Relaxed point defects in HfW2O8 (P2/c)

Each is one defect in a periodic cell, named by the atoms that it adds and removes. Nearby atoms may have rearranged, and its site needn't be the most stable one. Unless it was free, the lattice is the bulk crystal's, which may come from another functional.

Hf in place of one W atom (Hf9O64W15, charge -2), loosely relaxed in r2SCAN:
88
Lattice="0.0897 5.8645 9.5451 -0.0897 5.8645 -9.5451 -9.8925 5.8645 -0.0099" pbc="T T T"
Hf -1.284 6.868 -7.159
O -0.661 5.253 -5.967
O -2.978 6.806 -6.005
O -5.645 11.101 -5.963
O -7.953 12.632 -5.946
O -5.397 8.144 -5.792
O -0.433 8.159 -5.751
O -7.783 9.393 -5.836
O -2.804 9.421 -5.845
W -6.287 9.796 -4.952
W -1.333 3.956 -4.934
W -3.737 7.759 -4.661
W -8.654 13.613 -4.627
O -9.554 9.421 -3.792
O -4.62 9.428 -3.797
O -4.405 6.456 -3.654
O -7.182 8.147 -3.731
O -2.266 8.182 -3.735
O -2.054 4.911 -3.59
O -7.014 10.749 -3.577
O -9.349 12.341 -3.574
Hf -8.679 10.741 -2.396
Hf -3.756 10.7 -2.361
Hf -3.697 4.958 -2.331
O -3.015 6.394 -1.29
O -5.429 4.922 -1.207
O -0.472 4.905 -1.209
O -8.036 6.493 -1.208
O -0.419 10.822 -1.198
O -5.411 10.929 -1.203
O -8.056 12.345 -1.208
O -3.076 12.347 -1.205
O -0.288 8.194 -1.055
O -5.357 8.337 -1.064
O -5.237 14.03 -1.061
O -0.313 2.306 -1.031
O -2.86 3.537 -0.992
O -7.868 9.449 -1.005
O -2.777 9.534 -1.014
O -7.79 15.284 -1.026
W -8.699 7.782 -0.162
W -8.706 13.637 -0.158
W -3.759 13.62 -0.164
Hf -3.706 7.773 -0.118
W -6.046 9.753 0.05
W -1.208 3.963 0.147
W -6.139 3.96 0.151
W -1.159 9.853 0.156
O -2.097 2.293 1.004
O -4.658 3.55 1.044
O -7.081 8.168 1.007
O -7.031 14.008 0.972
O -9.533 15.319 1.006
O -1.98 8.214 1.057
O -9.635 9.417 1.059
O -4.658 9.48 1.109
O -6.824 11.075 1.14
O -6.857 5.217 1.186
O -1.866 5.263 1.188
O -9.421 6.811 1.2
O -1.83 11.142 1.197
O -9.431 12.686 1.201
O -4.482 12.668 1.204
O -4.529 6.722 1.301
Hf -6.131 6.856 2.323
Hf -6.21 12.584 2.295
Hf -1.238 6.851 2.389
O -0.563 5.243 3.591
O -2.886 6.805 3.589
O -5.515 11.083 3.573
O -7.844 12.653 3.552
O -7.666 9.386 3.731
O -2.717 9.412 3.707
O -5.298 8.134 3.786
O -0.342 8.147 3.778
W -1.252 3.968 4.635
W -6.173 9.799 4.626
W -3.631 7.763 4.945
W -8.567 13.615 4.906
O -4.526 9.406 5.748
O -7.096 8.168 5.842
O -2.138 8.178 5.826
O -9.477 9.443 5.771
O -9.237 12.325 5.946
O -1.987 4.942 5.966
O -4.281 6.463 5.971
O -6.901 10.785 5.967
Hf -8.576 10.735 7.149

Hf in place of one W atom (Hf9O64W15, charge -1, atomic moments summing to 0.8 μB), loosely relaxed in r2SCAN:
88
Lattice="0.0897 5.8645 9.5451 -0.0897 5.8645 -9.5451 -9.8925 5.8645 -0.0099" pbc="T T T"
Hf -1.288 6.864 -7.165
O -0.66 5.258 -5.971
O -2.977 6.813 -6.005
O -7.951 12.631 -5.958
O -5.624 11.113 -5.949
O -5.385 8.161 -5.783
O -0.425 8.158 -5.76
O -7.759 9.408 -5.823
O -2.793 9.425 -5.846
W -1.333 3.961 -4.939
W -6.28 9.821 -4.92
W -3.713 7.764 -4.649
W -8.642 13.613 -4.626
O -9.551 9.428 -3.787
O -4.599 9.429 -3.796
O -7.172 8.163 -3.718
O -2.242 8.178 -3.732
O -2.052 4.911 -3.589
O -4.4 6.465 -3.648
O -7.011 10.771 -3.559
O -9.341 12.344 -3.572
Hf -8.697 10.749 -2.391
Hf -3.695 10.726 -2.39
Hf -3.7 4.949 -2.344
O -3.011 6.39 -1.292
O -5.432 4.93 -1.212
O -0.483 4.902 -1.204
O -8.037 6.494 -1.221
O -5.399 10.641 -1.24
O -0.423 10.817 -1.21
O -8.041 12.34 -1.2
O -3.115 12.338 -1.197
O -0.344 2.288 -1.061
O -5.401 8.262 -1.093
O -5.256 14.03 -1.055
O -2.875 3.539 -0.991
O -0.286 8.189 -1.05
O -7.886 9.445 -0.984
O -2.799 9.518 -1.008
O -7.791 15.286 -1.026
W -8.743 7.775 -0.194
W -8.7 13.636 -0.159
W -3.777 13.626 -0.156
Hf -3.624 7.754 -0.087
W -6.147 3.972 0.145
W -1.233 3.972 0.154
W -6.164 9.781 0.195
W -1.151 9.856 0.151
O -2.111 2.296 1.002
O -4.669 3.549 1.045
O -7.079 8.171 0.993
O -9.653 9.405 1.045
O -7.038 14.026 0.984
O -9.533 15.328 1.008
O -1.965 8.211 1.07
O -4.712 9.435 1.123
O -6.868 5.224 1.185
O -1.873 5.275 1.194
O -4.567 6.716 1.24
O -9.426 6.81 1.185
O -1.833 11.142 1.187
O -6.835 11.154 1.151
O -9.422 12.687 1.202
O -4.493 12.664 1.207
Hf -6.135 6.83 2.349
Hf -1.206 6.852 2.41
Hf -6.179 12.708 2.367
O -0.537 5.238 3.58
O -2.885 6.81 3.571
O -5.529 11.106 3.551
O -7.844 12.669 3.564
O -7.656 9.383 3.713
O -2.715 9.418 3.701
O -5.293 8.139 3.768
O -0.332 8.157 3.785
W -1.227 3.956 4.611
W -6.168 9.811 4.606
W -3.628 7.766 4.932
W -8.562 13.629 4.925
O -4.523 9.414 5.73
O -7.081 8.166 5.83
O -2.138 8.176 5.817
O -9.459 9.435 5.76
O -1.947 4.93 5.961
O -4.283 6.468 5.965
O -6.9 10.784 5.952
O -9.233 12.332 5.951
Hf -8.571 10.729 7.137

W in place of one O atom (Hf8O63W17, charge +2), loosely relaxed in r2SCAN:
88
Lattice="0.0897 5.8645 9.5451 -0.0897 5.8645 -9.5451 -9.8925 5.8645 -0.0099" pbc="T T T"
Hf -1.377 6.917 -7.117
O -3.038 6.762 -5.967
O -5.552 11.114 -6.021
O -7.823 12.631 -6.014
O -0.723 5.332 -5.835
O -5.423 8.138 -5.763
O -7.768 9.479 -5.832
O -0.402 8.14 -5.727
O -2.737 9.272 -5.646
W -6.274 9.876 -4.963
W -1.37 4.044 -4.805
W -8.597 13.536 -4.702
W -3.839 7.728 -4.638
O -4.61 9.449 -3.813
O -7.209 8.251 -3.713
O -9.588 9.481 -3.728
O -4.467 6.408 -3.63
O -6.979 10.869 -3.605
O -1.997 10.701 -3.511
O -9.357 12.339 -3.549
O -2.096 5.132 -3.36
O -2.347 7.924 -3.435
Hf -3.967 4.748 -2.369
Hf -8.572 10.697 -2.381
Hf -3.733 10.712 -2.387
W -1.666 6.755 -2.062
O -0.543 5.136 -1.252
O -5.503 5.036 -1.158
O -8.12 6.487 -1.193
O -4.983 8.094 -1.218
O -5.353 10.716 -1.193
O -0.455 10.735 -1.199
O -8.047 12.327 -1.168
O -3.104 12.359 -1.187
O -0.29 2.469 -1.074
O -0.408 7.952 -1.122
O -2.884 3.629 -0.978
O -7.766 9.416 -1.007
O -2.774 9.465 -0.972
O -7.855 15.273 -1.023
W -3.491 7.6 -0.377
W -8.735 7.804 -0.163
W -3.761 13.665 -0.172
W -8.67 13.627 -0.123
W -6.185 3.976 0.17
W -1.227 4.031 0.168
W -6.048 9.719 0.16
W -1.225 9.878 0.187
O -7 8.079 0.918
O -7.042 13.982 0.947
O -2.102 2.384 0.996
O -4.338 6.595 0.99
O -2.037 8.169 0.995
O -9.605 9.536 1.001
O -9.588 15.214 0.957
O -4.708 3.582 1.055
O -4.658 9.268 1.119
O -6.858 5.24 1.213
O -1.838 5.301 1.248
O -9.504 6.915 1.202
O -6.744 11.041 1.162
O -1.835 11.166 1.248
O -9.386 12.648 1.204
O -4.501 12.726 1.186
Hf -5.897 6.839 2.213
Hf -1.188 6.94 2.411
Hf -6.178 12.622 2.362
O -7.864 12.745 3.542
O -0.575 5.293 3.599
O -2.849 6.876 3.581
O -5.555 11.076 3.561
O -5.259 8.145 3.746
O -7.728 9.374 3.681
O -0.384 8.286 3.823
O -2.747 9.53 3.82
W -6.247 9.773 4.576
W -1.126 3.985 4.654
W -3.629 7.785 4.935
W -8.58 13.689 4.916
O -4.596 9.391 5.742
O -7.063 8.15 5.774
O -9.45 9.407 5.775
O -4.231 6.453 5.949
O -2.204 8.308 5.901
O -6.926 10.76 5.942
O -9.231 12.365 5.924
Hf -8.585 10.767 7.133
O -5.115 8.272 8.429

W in place of one O atom (Hf8O63W17, charge +4, atomic moments summing to 1.8 μB), loosely relaxed in r2SCAN:
88
Lattice="0.0897 5.8645 9.5451 -0.0897 5.8645 -9.5451 -9.8925 5.8645 -0.0099" pbc="T T T"
Hf -1.356 6.897 -7.125
O -5.561 11.102 -5.994
O -7.883 12.602 -5.975
O -0.699 5.322 -5.864
O -3.043 6.759 -5.946
O -7.747 9.468 -5.817
O -5.408 8.118 -5.723
O -0.425 8.129 -5.727
O -2.765 9.265 -5.638
W -1.352 4.01 -4.869
W -6.274 9.87 -4.92
W -8.641 13.549 -4.656
W -3.828 7.722 -4.637
O -4.603 9.422 -3.771
O -7.209 8.249 -3.687
O -9.584 9.477 -3.741
O -4.388 6.403 -3.583
O -7.006 10.89 -3.599
O -2.258 7.922 -3.48
O -2.006 10.701 -3.516
O -9.471 12.366 -3.477
O -2.034 5.141 -3.401
Hf -3.886 4.658 -2.434
Hf -8.579 10.651 -2.37
Hf -3.728 10.754 -2.393
W -1.47 6.743 -2.196
O -0.536 5.144 -1.253
O -5.38 5.074 -1.171
O -8.103 6.479 -1.185
O -0.389 7.939 -1.16
O -5.068 8.058 -1.158
O -5.373 10.721 -1.203
O -0.494 10.716 -1.225
O -8.048 12.333 -1.182
O -3.1 12.367 -1.177
O -0.241 2.496 -1.075
O -2.838 3.631 -0.984
O -7.74 9.42 -0.989
O -2.834 9.421 -0.982
O -7.825 15.291 -1.028
W -3.642 7.669 -0.236
W -3.746 13.681 -0.166
W -8.704 7.79 -0.148
W -8.605 13.63 -0.108
W -6.136 4.013 0.115
W -1.187 3.998 0.184
W -6.081 9.778 0.168
W -1.253 9.858 0.161
O -7.01 13.993 0.933
O -9.614 15.18 0.911
O -2.08 2.388 1.003
O -4.688 3.603 1.041
O -7.01 8.11 0.953
O -2.072 8.156 0.992
O -4.618 9.294 1.039
O -9.575 9.534 1.032
O -4.391 6.665 1.058
O -6.845 5.247 1.18
O -1.839 5.322 1.172
O -9.499 6.898 1.198
O -6.749 11.076 1.182
O -1.834 11.144 1.231
O -9.368 12.649 1.189
O -4.494 12.749 1.189
Hf -6.079 6.816 2.324
Hf -1.17 6.915 2.392
Hf -6.164 12.655 2.387
O -7.858 12.75 3.547
O -0.6 5.272 3.578
O -2.834 6.887 3.573
O -5.571 11.076 3.561
O -5.29 8.137 3.746
O -7.756 9.339 3.699
O -0.381 8.275 3.813
O -2.751 9.538 3.787
W -1.15 3.974 4.649
W -6.273 9.785 4.575
W -3.648 7.781 4.903
W -8.572 13.683 4.929
O -4.637 9.381 5.722
O -7.101 8.125 5.799
O -9.463 9.391 5.772
O -4.245 6.459 5.929
O -2.259 8.367 5.905
O -6.948 10.755 5.942
O -9.24 12.362 5.925
Hf -8.606 10.771 7.139
O -5.082 8.305 8.406

W in place of one O atom (Hf8O63W17, charge +6, atomic moments summing to 1.8 μB), loosely relaxed in r2SCAN:
88
Lattice="0.0897 5.8645 9.5451 -0.0897 5.8645 -9.5451 -9.8925 5.8645 -0.0099" pbc="T T T"
Hf -1.384 6.887 -7.12
O -7.965 12.483 -5.959
O -0.701 5.285 -5.932
O -3.045 6.764 -5.874
O -5.589 11.058 -5.93
O -7.757 9.445 -5.784
O -5.446 8.076 -5.675
O -0.464 8.087 -5.689
O -2.785 9.22 -5.54
W -1.377 3.971 -4.965
W -6.32 9.854 -4.831
W -8.608 13.562 -4.688
W -3.914 7.687 -4.609
O -9.648 9.441 -3.793
O -4.635 9.39 -3.703
O -4.361 6.33 -3.566
O -7.266 8.25 -3.631
O -1.976 5.193 -3.518
O -1.981 10.713 -3.51
O -7.066 10.88 -3.539
O -9.458 12.326 -3.466
O -2.359 7.94 -3.309
Hf -3.693 4.436 -2.61
W -1.227 6.824 -2.424
Hf -8.694 10.534 -2.378
Hf -3.663 10.754 -2.396
O -5.195 4.976 -1.293
O -0.567 5.191 -1.301
O -0.47 10.799 -1.255
O -8.079 6.489 -1.174
O -0.339 8.016 -1.205
O -8.072 12.289 -1.216
O -3.056 12.327 -1.161
O -0.105 2.607 -1.142
O -5.347 10.8 -1.111
O -7.739 15.286 -1.111
O -2.77 3.562 -0.998
O -7.684 9.428 -0.996
O -5.048 8.172 -0.904
O -2.824 9.473 -0.893
W -8.558 13.63 -0.174
W -3.713 13.641 -0.15
W -8.672 7.772 -0.102
W -6.023 3.997 -0.024
W -6.23 9.883 0.112
W -1.157 9.894 0.122
W -1.168 3.992 0.151
W -3.863 8.203 0.407
O -6.965 13.993 0.867
O -9.522 15.213 0.854
O -2.046 2.386 1.003
O -4.631 3.564 0.986
O -6.777 5.233 1.041
O -7.026 8.146 0.989
O -1.995 8.157 1.01
O -9.562 9.528 1.024
O -1.839 5.327 1.109
O -6.875 11.145 1.144
O -9.518 6.874 1.182
O -1.795 11.132 1.22
O -9.342 12.682 1.16
O -4.477 12.714 1.211
O -4.693 9.524 1.311
O -4.398 6.783 1.352
Hf -6.22 6.663 2.356
Hf -1.083 6.827 2.366
Hf -6.2 12.736 2.353
O -5.642 11.056 3.449
O -0.575 5.201 3.539
O -2.762 6.869 3.623
O -7.873 12.735 3.555
O -5.329 8.06 3.711
O -7.817 9.231 3.686
O -2.77 9.484 3.679
O -0.395 8.233 3.796
W -6.306 9.807 4.518
W -1.14 3.956 4.655
W -3.736 7.752 4.818
W -8.6 13.657 4.932
O -4.756 9.371 5.618
O -7.091 8.103 5.791
O -9.483 9.358 5.798
O -7.008 10.801 5.822
O -4.224 6.45 5.922
O -2.477 8.586 5.948
O -9.277 12.342 5.921
Hf -8.58 10.778 7.132
O -5.024 8.233 8.37

W in place of one O atom (Hf8O63W17, charge +8), loosely relaxed in r2SCAN:
88
Lattice="0.0897 5.8645 9.5451 -0.0897 5.8645 -9.5451 -9.8925 5.8645 -0.0099" pbc="T T T"
Hf -1.348 6.811 -7.07
O -5.457 11.058 -6.081
O -3.14 6.71 -5.992
O -7.871 12.519 -5.975
O -0.66 5.327 -5.837
O -5.558 8.083 -5.781
O -7.761 9.534 -5.798
O -0.419 8.139 -5.706
O -2.69 9.021 -5.257
W -1.357 3.976 -4.927
W -6.269 9.965 -4.945
W -4.029 7.728 -4.826
W -8.581 13.597 -4.769
O -4.665 9.416 -3.796
O -9.665 9.545 -3.707
O -6.898 11.16 -3.725
O -1.946 5.338 -3.474
O -4.246 6.543 -3.537
O -7.375 8.618 -3.5
O -9.534 12.415 -3.483
Hf -3.721 4.581 -2.522
Hf -8.267 10.415 -2.488
Hf -3.765 10.81 -2.415
W -0.987 6.403 -2.144
O -2.713 6.572 -1.382
O -5.276 5.023 -1.282
O -0.395 7.914 -1.296
O -5.469 10.7 -1.252
O -0.54 10.757 -1.271
O -0.326 5.019 -1.231
O -8.039 12.306 -1.245
O -8.065 6.478 -1.121
O -5.217 8.053 -1.112
O -2.87 9.411 -1.069
O -3.132 12.332 -1.146
O -7.806 15.292 -1.091
O -0.251 2.456 -0.96
O -2.794 3.589 -0.964
O -7.753 9.355 -0.892
W -3.776 7.767 -0.167
W -8.521 13.627 -0.156
W -3.81 13.663 -0.169
W -6.086 4.037 0.004
W -8.69 7.728 -0.032
W -6.105 9.754 0.149
W -1.286 9.862 0.098
W -1.198 3.785 0.314
O -9.631 15.138 0.773
O -2.078 8.145 0.925
O -6.995 13.998 0.879
O -4.673 3.597 0.974
O -7.009 8.102 1.02
O -4.564 9.28 0.975
O -2.137 2.354 1.131
O -6.806 5.259 1.08
O -1.762 5.302 1.087
O -4.388 6.681 1.108
O -9.331 12.669 1.136
O -9.575 9.437 1.166
O -6.819 11.013 1.168
O -1.829 11.112 1.225
O -4.575 12.735 1.182
O -9.487 6.8 1.273
Hf -6.088 6.747 2.311
Hf -1.174 6.883 2.29
Hf -6.281 12.605 2.296
O -0.627 5.28 3.547
O -5.617 11.097 3.532
O -2.769 6.967 3.606
O -7.853 12.813 3.644
O -5.304 8.131 3.732
O -7.81 9.286 3.695
O -2.734 9.552 3.68
O -0.374 8.273 3.843
W -6.318 9.858 4.592
W -1.052 4.031 4.721
W -3.716 7.873 4.818
W -8.62 13.776 4.951
O -4.74 9.475 5.667
O -7.123 8.155 5.794
O -9.475 9.445 5.804
O -4.181 6.559 5.904
O -7.038 10.859 5.868
O -1.918 4.883 6.03
O -2.453 8.744 5.973
O -9.227 12.471 5.978
Hf -8.616 10.84 7.198
O -5.111 8.244 8.367

W in place of one O atom (Hf8O63W17, charge -2), loosely relaxed in r2SCAN:
88
Lattice="0.0897 5.8645 9.5451 -0.0897 5.8645 -9.5451 -9.8925 5.8645 -0.0099" pbc="T T T"
Hf -1.29 6.912 -7.129
O -0.665 5.207 -6.002
O -5.625 11.089 -5.975
O -2.827 6.782 -5.895
O -5.507 8.196 -5.872
O -8.004 12.615 -5.93
O -7.822 9.453 -5.799
O -2.902 9.368 -5.641
W -1.348 3.926 -4.97
W -6.251 9.738 -4.979
W -8.755 13.802 -4.669
W -3.328 7.818 -4.425
O -7.167 8.157 -3.75
O -9.566 9.429 -3.796
O -4.642 9.363 -3.723
O -2.059 4.864 -3.577
O -6.999 10.746 -3.578
O -9.596 12.328 -3.645
O -4.354 6.507 -3.511
W -1.169 7.81 -3.094
Hf -3.773 4.984 -2.451
Hf -3.746 10.649 -2.453
Hf -8.638 10.73 -2.471
O -0.474 4.932 -1.255
O -8.12 12.402 -1.283
O -5.419 4.92 -1.196
O -7.943 6.575 -1.197
O -0.374 8.163 -1.208
O -5.39 10.821 -1.184
O -0.42 10.788 -1.191
O -3.116 12.318 -1.189
O -0.284 2.311 -1.083
O -3.073 6.471 -1.103
O -2.865 3.551 -1.01
O -5.201 8.201 -0.993
O -2.814 9.412 -1.035
O -7.793 9.478 -1.019
O -5.253 14.039 -1.044
O -7.829 15.314 -1.01
W -3.744 13.62 -0.178
W -8.704 13.653 -0.15
W -8.705 7.813 -0.144
W -3.758 7.736 -0.012
W -6.135 3.945 0.141
W -1.204 3.958 0.082
W -6.103 9.823 0.136
W -1.232 9.841 0.133
O -7.07 13.967 0.937
O -2.085 2.286 0.973
O -7.042 8.179 1.01
O -2.106 8.182 0.984
O -9.6 9.421 0.98
O -9.609 15.199 0.954
O -4.679 3.552 1.065
O -1.881 5.222 1.143
O -4.625 9.433 1.075
O -9.464 12.638 1.107
O -6.833 5.221 1.184
O -9.398 6.781 1.155
O -6.806 11.098 1.17
O -1.839 11.128 1.178
O -4.463 12.671 1.203
O -4.549 6.789 1.277
Hf -6.102 12.674 2.415
Hf -1.133 6.598 2.535
Hf -6.315 6.813 2.46
O -7.856 12.682 3.514
O -0.227 2.402 3.552
O -0.533 5.195 3.612
O -2.899 6.767 3.553
O -5.499 11.074 3.581
O -7.62 9.374 3.703
O -2.756 9.394 3.708
O -5.303 8.108 3.795
O -0.352 8.153 3.759
W -6.146 9.788 4.644
W -1.32 3.866 4.922
W -3.62 7.71 4.916
W -8.561 13.654 4.881
O -9.25 9.716 5.717
O -2.139 8.133 5.8
O -7.171 8.174 5.846
O -4.511 9.392 5.773
O -4.325 6.442 5.95
O -6.824 10.793 5.982
O -9.224 12.418 5.981
O -1.977 5.146 6.072
Hf -8.507 10.874 7.175

W in place of one O atom (Hf8O63W17, charge -4), loosely relaxed in r2SCAN:
88
Lattice="0.0897 5.8645 9.5451 -0.0897 5.8645 -9.5451 -9.8925 5.8645 -0.0099" pbc="T T T"
Hf -1.283 6.913 -7.111
O -5.631 11.079 -5.975
O -8.055 12.594 -5.979
O -0.661 5.252 -5.95
O -2.872 6.82 -5.939
O -5.524 8.173 -5.872
O -7.836 9.448 -5.79
O -2.961 9.434 -5.731
W -6.255 9.722 -4.982
W -1.34 3.951 -4.922
W -8.853 13.794 -4.753
W -3.334 7.874 -4.47
O -7.177 8.136 -3.755
O -9.569 9.408 -3.782
O -4.643 9.352 -3.734
O -6.962 10.716 -3.573
O -2.041 4.926 -3.548
O -4.34 6.53 -3.516
O -9.384 12.324 -3.473
W -1.084 7.856 -3.232
Hf -3.806 5.011 -2.462
Hf -3.629 10.596 -2.492
Hf -8.611 10.777 -2.465
O -5.415 4.904 -1.19
O -0.458 4.924 -1.248
O -7.95 6.55 -1.187
O -0.368 8.198 -1.171
O -5.332 10.778 -1.218
O -0.444 10.804 -1.17
O -8.039 12.346 -1.233
O -3.101 12.299 -1.197
O -0.274 2.301 -1.089
O -3.076 6.462 -1.089
O -2.853 3.543 -1.017
O -5.204 8.166 -0.995
O -7.759 9.436 -1.005
O -2.83 9.408 -0.98
O -5.239 14.029 -1.039
O -7.82 15.308 -0.997
W -8.693 13.633 -0.162
W -3.725 13.601 -0.182
W -8.697 7.81 -0.142
W -3.758 7.731 -0.005
W -1.202 3.957 0.078
W -6.088 9.819 0.098
W -6.118 3.909 0.166
W -1.213 9.819 0.162
O -2.074 2.269 0.961
O -7.036 8.164 1.021
O -2.106 8.163 1.017
O -9.587 9.418 0.962
O -7.04 13.989 0.971
O -9.61 15.209 1.01
O -4.64 3.545 1.066
O -1.878 5.217 1.142
O -4.628 9.411 1.07
O -6.791 11.099 1.129
O -9.461 12.62 1.109
O -6.814 5.209 1.194
O -9.404 6.779 1.156
O -1.836 11.113 1.203
O -4.462 12.66 1.195
O -4.549 6.776 1.285
Hf -6.098 12.617 2.437
Hf -1.125 6.647 2.509
Hf -6.325 6.805 2.462
O -0.271 2.527 3.43
O -7.868 12.69 3.505
O -0.522 5.26 3.595
O -2.897 6.808 3.552
O -5.593 11.021 3.598
O -7.71 9.394 3.699
O -2.747 9.435 3.74
O -5.313 8.097 3.791
O -0.353 8.173 3.761
W -6.244 9.714 4.707
W -1.383 3.899 4.844
W -3.628 7.726 4.925
W -8.578 13.639 4.885
O -7.169 8.218 5.765
O -2.147 8.169 5.814
O -4.524 9.397 5.785
O -9.364 9.619 5.821
O -4.312 6.443 5.947
O -1.972 5.264 5.977
O -6.875 10.811 6.013
O -9.225 12.384 5.977
Hf -8.536 10.845 7.208

W in place of one O atom (Hf8O63W17, charge +3, atomic moments summing to 0.9 μB), loosely relaxed in r2SCAN:
88
Lattice="0.0897 5.8645 9.5451 -0.0897 5.8645 -9.5451 -9.8925 5.8645 -0.0099" pbc="T T T"
Hf -1.352 6.9 -7.119
O -3.04 6.76 -5.951
O -5.556 11.106 -6.001
O -7.836 12.621 -6
O -0.709 5.325 -5.854
O -7.755 9.473 -5.822
O -5.419 8.121 -5.743
O -0.407 8.132 -5.725
O -2.745 9.251 -5.621
W -6.278 9.877 -4.93
W -1.367 4.032 -4.834
W -8.608 13.537 -4.678
W -3.852 7.717 -4.65
O -4.604 9.43 -3.792
O -7.211 8.251 -3.699
O -9.591 9.48 -3.736
O -4.436 6.401 -3.612
O -7.002 10.882 -3.597
O -1.992 10.694 -3.513
O -9.405 12.354 -3.514
O -2.073 5.131 -3.392
O -2.303 7.892 -3.437
Hf -3.924 4.701 -2.388
Hf -8.594 10.679 -2.376
Hf -3.72 10.738 -2.391
W -1.628 6.745 -2.091
O -0.57 5.162 -1.254
O -5.453 5.045 -1.163
O -8.109 6.489 -1.193
O -5.001 8.085 -1.219
O -5.362 10.723 -1.21
O -0.466 10.726 -1.208
O -8.064 12.322 -1.166
O -3.1 12.365 -1.178
O -0.254 2.507 -1.079
O -0.413 7.944 -1.117
O -2.862 3.623 -0.978
O -7.746 9.421 -1.005
O -2.798 9.459 -0.976
O -7.845 15.28 -1.023
W -3.56 7.636 -0.322
W -8.708 7.803 -0.16
W -3.758 13.671 -0.163
W -8.66 13.63 -0.12
W -6.169 3.989 0.151
W -1.207 4.006 0.184
W -6.059 9.752 0.151
W -1.236 9.873 0.179
O -6.998 8.094 0.926
O -7.032 13.989 0.941
O -9.603 15.208 0.949
O -2.086 2.39 1.007
O -4.701 3.59 1.05
O -4.352 6.628 1.013
O -2.056 8.171 0.997
O -4.625 9.272 1.048
O -9.585 9.547 1.018
O -6.855 5.243 1.202
O -1.84 5.321 1.191
O -9.499 6.917 1.193
O -6.741 11.054 1.167
O -1.839 11.166 1.238
O -9.375 12.648 1.209
O -4.497 12.737 1.198
Hf -5.971 6.825 2.263
Hf -1.179 6.941 2.4
Hf -6.188 12.639 2.363
O -0.594 5.278 3.578
O -2.842 6.871 3.577
O -5.563 11.082 3.557
O -7.863 12.744 3.55
O -5.269 8.143 3.739
O -7.735 9.358 3.691
O -0.381 8.279 3.819
O -2.747 9.527 3.796
W -6.253 9.783 4.574
W -1.127 3.977 4.65
W -3.636 7.78 4.916
W -8.58 13.685 4.924
O -4.608 9.391 5.726
O -7.073 8.136 5.788
O -9.449 9.398 5.773
O -4.238 6.457 5.939
O -2.226 8.329 5.899
O -6.934 10.759 5.941
O -9.238 12.363 5.926
Hf -8.593 10.766 7.135
O -5.102 8.277 8.424

W in place of one O atom (Hf8O63W17, charge +1, atomic moments summing to 1 μB), loosely relaxed in r2SCAN:
88
Lattice="0.0897 5.8645 9.5451 -0.0897 5.8645 -9.5451 -9.8925 5.8645 -0.0099" pbc="T T T"
Hf -1.374 6.905 -7.122
O -3.038 6.777 -5.977
O -5.554 11.113 -6.024
O -7.825 12.638 -6.019
O -0.729 5.332 -5.839
O -5.442 8.142 -5.777
O -7.782 9.486 -5.832
O -0.404 8.146 -5.734
O -2.734 9.289 -5.662
W -6.277 9.867 -4.976
W -1.37 4.044 -4.793
W -8.596 13.545 -4.704
W -3.83 7.737 -4.637
O -4.608 9.45 -3.821
O -7.21 8.259 -3.711
O -9.583 9.492 -3.721
O -4.481 6.408 -3.643
O -6.966 10.866 -3.611
O -9.356 12.338 -3.57
O -2 10.696 -3.514
O -2.097 5.121 -3.362
O -2.374 7.906 -3.443
Hf -3.985 4.774 -2.366
Hf -8.551 10.724 -2.377
Hf -3.736 10.713 -2.387
W -1.696 6.733 -2.03
O -0.52 5.123 -1.249
O -8.121 6.492 -1.193
O -5.007 8.105 -1.211
O -5.355 10.718 -1.192
O -0.458 10.707 -1.216
O -8.007 12.352 -1.22
O -3.105 12.353 -1.187
O -0.303 2.446 -1.083
O -5.499 5.04 -1.144
O -0.442 7.875 -1.096
O -2.886 3.623 -0.983
O -7.775 9.416 -1.009
O -2.782 9.46 -0.981
O -7.813 15.307 -1.02
W -3.505 7.599 -0.374
W -8.749 7.808 -0.165
W -8.65 13.642 -0.159
W -3.76 13.658 -0.164
W -6.174 3.976 0.195
W -1.238 4.037 0.152
W -6.054 9.717 0.159
W -1.228 9.861 0.187
O -7.008 8.081 0.921
O -9.585 15.23 0.947
O -2.105 2.371 0.993
O -4.346 6.595 1.003
O -2.053 8.181 0.999
O -9.615 9.513 0.989
O -7.01 14 0.974
O -4.68 3.583 1.059
O -4.674 9.276 1.137
O -6.853 5.245 1.232
O -9.503 6.901 1.2
O -6.754 11.04 1.156
O -1.839 11.164 1.237
O -9.402 12.677 1.235
O -4.505 12.715 1.188
O -1.837 5.291 1.255
Hf -5.899 6.848 2.216
Hf -1.14 6.94 2.385
Hf -6.201 12.636 2.353
O -0.561 5.299 3.607
O -2.843 6.874 3.578
O -5.555 11.076 3.556
O -7.862 12.741 3.566
O -5.257 8.145 3.75
O -7.719 9.376 3.684
O -0.374 8.287 3.83
O -2.749 9.523 3.829
W -1.125 3.988 4.648
W -6.234 9.778 4.579
W -3.614 7.78 4.926
W -8.588 13.691 4.927
O -4.589 9.391 5.744
O -7.064 8.15 5.777
O -9.449 9.405 5.776
O -4.225 6.451 5.947
O -2.187 8.293 5.898
O -6.922 10.761 5.944
O -9.233 12.367 5.939
Hf -8.58 10.76 7.146
O -5.114 8.269 8.443
